Relaxed structures: Fm-3m CaF2(111) on I41/a CaWO4(112)

4 cells of CaF2(111) on 1 of CaWO4(112), with [1-21] along [11-1]; the film is strained by +1.3% and −3.8% in the plane and +1.5% along its normal. The learned potential PET-MAD placed the film on the substrate, for up to three pairs of terminations. DFT then relaxed up to 6 Å on each side of the interface, with the rest of the substrate held and the rest of the film rigid, and the same atoms of each slab alone.

The interface (36 Ca, 48 F, 48 O and 12 W atoms), relaxed in r2SCAN+rVV10:
144
Lattice="6.732 0 0 0 7.3846 0 0 0 50.4" pbc="T T F"
O 0.196 5.688 6.625
O 3.907 5.942 7.548
O 1.712 0.399 7.757
O 4.315 1.527 7.934
W 3.347 0.044 8.33
W 0.002 5.483 8.312
Ca 6.627 1.698 8.498
Ca 3.489 3.776 8.457
O 5.79 3.942 8.504
O 1.61 5.08 9.022
O 6.029 6.965 9.117
O 2.004 2.258 9.691
O 3.331 7.13 10.117
O 5.972 2.203 10.671
O 3.791 4.058 10.76
O 6.373 5.136 11.195
W 2.013 1.849 11.434
Ca 2.003 5.554 11.417
Ca 5.35 7.351 11.434
W 5.383 3.684 11.48
O 1.012 0.387 11.679
O 3.624 1.552 12.151
O 1.362 3.298 12.254
O 4.035 5.851 12.791
O 5.352 3.38 13.234
O 1.303 5.915 13.759
O 5.765 0.312 13.864
O 1.646 1.469 14.281
W 0.657 0 14.556
Ca 4.023 1.846 14.556
Ca 0.657 3.692 14.556
W 4.023 5.538 14.556
O 3.034 4.069 14.832
O 5.646 5.226 15.249
O 3.376 7.008 15.354
O 6.06 2.158 15.879
O 0.645 7.072 16.321
O 3.328 2.223 16.846
O 1.058 4.004 16.952
O 3.671 5.162 17.368
Ca 2.682 0 17.644
W 6.048 1.846 17.644
W 2.682 3.692 17.644
Ca 6.048 5.538 17.644
O 5.059 0.377 17.919
O 0.939 1.534 18.336
O 5.401 3.315 18.441
O 1.353 5.851 18.966
O 2.67 3.38 19.409
O 5.355 5.925 19.947
O 3.092 0.325 20.064
O 5.683 1.472 20.504
W 1.313 5.543 20.722
Ca 1.355 1.866 20.759
Ca 4.69 3.679 20.762
W 4.705 7.381 20.764
O 0.33 4.075 21.001
O 2.934 5.212 21.395
O 0.709 7.03 21.511
O 3.338 2.151 22.174
O 4.697 7.033 22.518
O 0.641 2.258 23.023
O 5.122 4.19 23.148
O 0.925 5.229 23.553
Ca 0.037 0.106 23.748
Ca 3.257 5.514 23.739
W 6.71 3.728 23.822
W 3.367 1.867 23.949
O 2.415 0.354 24.26
O 5.096 1.703 24.359
O 2.623 3.36 24.61
O 6.607 3.606 25.593
F 3.8 5.643 25.858
F 6.581 7.113 25.902
F 3.458 1.676 26.3
Ca 2.521 7.182 27.005
Ca 5.656 1.785 27.126
Ca 2.101 3.425 27.114
Ca 5.751 5.321 27.195
F 1.143 1.4 27.622
F 1.322 5.484 27.587
F 4.28 3.657 27.741
F 4.613 7.214 27.865
F 0.032 3.5 28.19
F 5.605 1.612 29.436
F 2.346 3.469 29.406
F 2.334 7.19 29.36
F 5.67 5.438 29.472
Ca 1.135 1.671 30.165
Ca 4.576 3.518 30.181
Ca 1.17 5.315 30.18
Ca 4.509 7.209 30.26
F 3.379 1.673 31.01
F 0.039 3.501 31.033
F 3.385 5.337 30.999
F 0.073 7.202 31.003
F 1.217 1.659 32.556
F 4.583 3.505 32.556
F 1.217 5.351 32.556
F 4.583 7.197 32.556
Ca 3.442 1.659 33.365
Ca 0.076 3.505 33.365
Ca 3.442 5.351 33.365
Ca 0.076 7.197 33.365
F 5.667 1.658 34.173
F 2.301 3.504 34.173
F 5.667 5.35 34.173
F 2.301 7.196 34.173
F 3.461 1.659 35.737
F 0.095 3.505 35.737
F 3.461 5.351 35.737
F 0.095 7.197 35.737
Ca 5.686 1.659 36.546
Ca 2.32 3.505 36.546
Ca 5.686 5.351 36.546
Ca 2.32 7.197 36.546
F 1.179 1.658 37.354
F 4.545 3.504 37.354
F 1.179 5.35 37.354
F 4.545 7.196 37.354
F 5.723 1.656 38.917
F 2.357 3.502 38.917
F 5.723 5.348 38.917
F 2.357 7.194 38.917
Ca 1.218 1.657 39.732
Ca 4.585 3.503 39.732
Ca 1.218 5.349 39.732
Ca 4.585 7.195 39.732
F 3.452 1.655 40.539
F 0.086 3.501 40.539
F 3.452 5.348 40.539
F 0.086 7.194 40.539
F 1.274 1.656 42.079
F 4.641 3.502 42.079
F 1.274 5.348 42.079
F 4.641 7.195 42.079
Ca 3.501 1.655 42.893
Ca 0.135 3.501 42.893
Ca 3.501 5.347 42.893
Ca 0.135 7.193 42.893
F 5.752 1.655 43.731
F 2.386 3.501 43.731
F 5.752 5.348 43.731
F 2.386 7.194 43.731

The strained slab of Fm-3m CaF2(111) alone (24 Ca and 48 F atoms), relaxed in r2SCAN+rVV10:
72
Lattice="6.732 0 0 0 7.3846 0 0 0 30.72" pbc="T T F"
F 3.377 1.655 6.61
F 0.011 3.501 6.61
F 3.377 5.348 6.61
F 0.011 7.194 6.61
Ca 5.626 1.655 7.435
Ca 2.26 3.502 7.435
Ca 5.626 5.348 7.435
Ca 2.26 7.194 7.435
F 1.122 1.655 8.245
F 4.488 3.502 8.245
F 1.122 5.348 8.245
F 4.488 7.194 8.245
F 5.667 1.655 9.783
F 2.301 3.501 9.783
F 5.667 5.347 9.783
F 2.301 7.193 9.783
Ca 1.167 1.655 10.595
Ca 4.533 3.501 10.595
Ca 1.167 5.347 10.595
Ca 4.533 7.193 10.595
F 3.398 1.655 11.4
F 0.032 3.501 11.4
F 3.398 5.347 11.4
F 0.032 7.193 11.4
F 1.21 1.654 12.959
F 4.576 3.5 12.959
F 1.21 5.346 12.959
F 4.576 7.193 12.959
Ca 3.436 1.654 13.768
Ca 0.07 3.5 13.768
Ca 3.436 5.346 13.768
Ca 0.07 7.193 13.768
F 5.66 1.653 14.576
F 2.294 3.499 14.576
F 5.66 5.345 14.576
F 2.294 7.191 14.576
F 3.454 1.654 16.14
F 0.088 3.5 16.14
F 3.454 5.346 16.14
F 0.088 7.193 16.14
Ca 5.68 1.654 16.949
Ca 2.314 3.5 16.949
Ca 5.68 5.346 16.949
Ca 2.314 7.193 16.949
F 1.172 1.653 17.757
F 4.538 3.499 17.757
F 1.172 5.345 17.757
F 4.538 7.191 17.757
F 5.716 1.651 19.32
F 2.35 3.497 19.32
F 5.716 5.343 19.32
F 2.35 7.19 19.32
Ca 1.212 1.652 20.135
Ca 4.578 3.498 20.135
Ca 1.212 5.344 20.135
Ca 4.578 7.19 20.135
F 3.445 1.65 20.942
F 0.079 3.496 20.942
F 3.445 5.343 20.942
F 0.079 7.189 20.942
F 1.268 1.651 22.482
F 4.634 3.497 22.482
F 1.268 5.343 22.482
F 4.634 7.19 22.482
Ca 3.495 1.65 23.296
Ca 0.129 3.496 23.296
Ca 3.495 5.342 23.296
Ca 0.129 7.189 23.296
F 5.745 1.65 24.134
F 2.379 3.497 24.134
F 5.745 5.343 24.134
F 2.379 7.189 24.134
